Relaxed crystal structures

SrPtIn2 (Cmcm), relaxed in PBE:
{"group": "Cmcm", "cell": {"a": 4.529, "b": 11.033, "c": 8.051}, "sites": [["Sr", "4c", 0, 0.0617, 0.25], ["Pt", "4c", 0, 0.7795, 0.25], ["In", "8f", 0, 0.3486, 0.0537]]}

SrPt2Cd (Cmcm), relaxed in PBE:
{"group": "Cmcm", "cell": {"a": 4.556, "b": 11.306, "c": 6.952}, "sites": [["Sr", "4c", 0, 0.0756, 0.25], ["Cd", "4c", 0, 0.7804, 0.25], ["Pt", "8f", 0, 0.3884, 0.059]]}

SrPt2Si (Cmcm), relaxed in PBE:
{"group": "Cmcm", "cell": {"a": 4.029, "b": 11.615, "c": 7.133}, "sites": [["Sr", "4c", 0, 0.0526, 0.25], ["Si", "4c", 0, 0.779, 0.25], ["Pt", "8f", 0, 0.3246, 0.0589]]}

SrCaPt2 (Cmcm), relaxed in PBE:
{"group": "Cmcm", "cell": {"a": 4.277, "b": 13.441, "c": 6.996}, "sites": [["Sr", "4c", 0, 0.0477, 0.25], ["Ca", "4c", 0, 0.7719, 0.25], ["Pt", "8f", 0, 0.3985, 0.0567]]}

SrYPt2 (Cmcm), relaxed in PBE:
{"group": "Cmcm", "cell": {"a": 4.021, "b": 14.184, "c": 6.966}, "sites": [["Sr", "4c", 0, 0.0353, 0.25], ["Y", "4c", 0, 0.7662, 0.25], ["Pt", "8f", 0, 0.3781, 0.0497]]}

SrPt2Al (Cmcm), relaxed in PBE:
{"group": "Cmcm", "cell": {"a": 4.134, "b": 11.745, "c": 7.121}, "sites": [["Sr", "4c", 0, 0.0617, 0.25], ["Al", "4c", 0, 0.7864, 0.25], ["Pt", "8f", 0, 0.3295, 0.0559]]}

Sr2PtBi (Cmcm), relaxed in PBE:
{"group": "Cmcm", "cell": {"a": 4.556, "b": 15.167, "c": 7.552}, "sites": [["Bi", "4c", 0, 0.0023, 0.25], ["Pt", "4c", 0, 0.8064, 0.25], ["Sr", "8f", 0, 0.3611, -0.0004]]}

SrPt2Ge (Cmcm), relaxed in PBE:
{"group": "Cmcm", "cell": {"a": 4.163, "b": 11.336, "c": 7.29}, "sites": [["Sr", "4c", 0, 0.0549, 0.25], ["Ge", "4c", 0, 0.7763, 0.25], ["Pt", "8f", 0, 0.3297, 0.0597]]}

SrRhAl2 (Cmcm), relaxed in PBE:
{"group": "Cmcm", "cell": {"a": 4.223, "b": 11.449, "c": 7.341}, "sites": [["Sr", "4c", 0, 0.0488, 0.25], ["Rh", "4c", 0, 0.782, 0.25], ["Al", "8f", 0, 0.3182, 0.0611]]}

SrRhSn2 (Cmcm), relaxed in PBE:
{"group": "Cmcm", "cell": {"a": 4.409, "b": 11.683, "c": 7.736}, "sites": [["Sr", "4c", 0, 0.0592, 0.25], ["Rh", "4c", 0, 0.7854, 0.25], ["Sn", "8f", 0, 0.344, 0.0503]]}
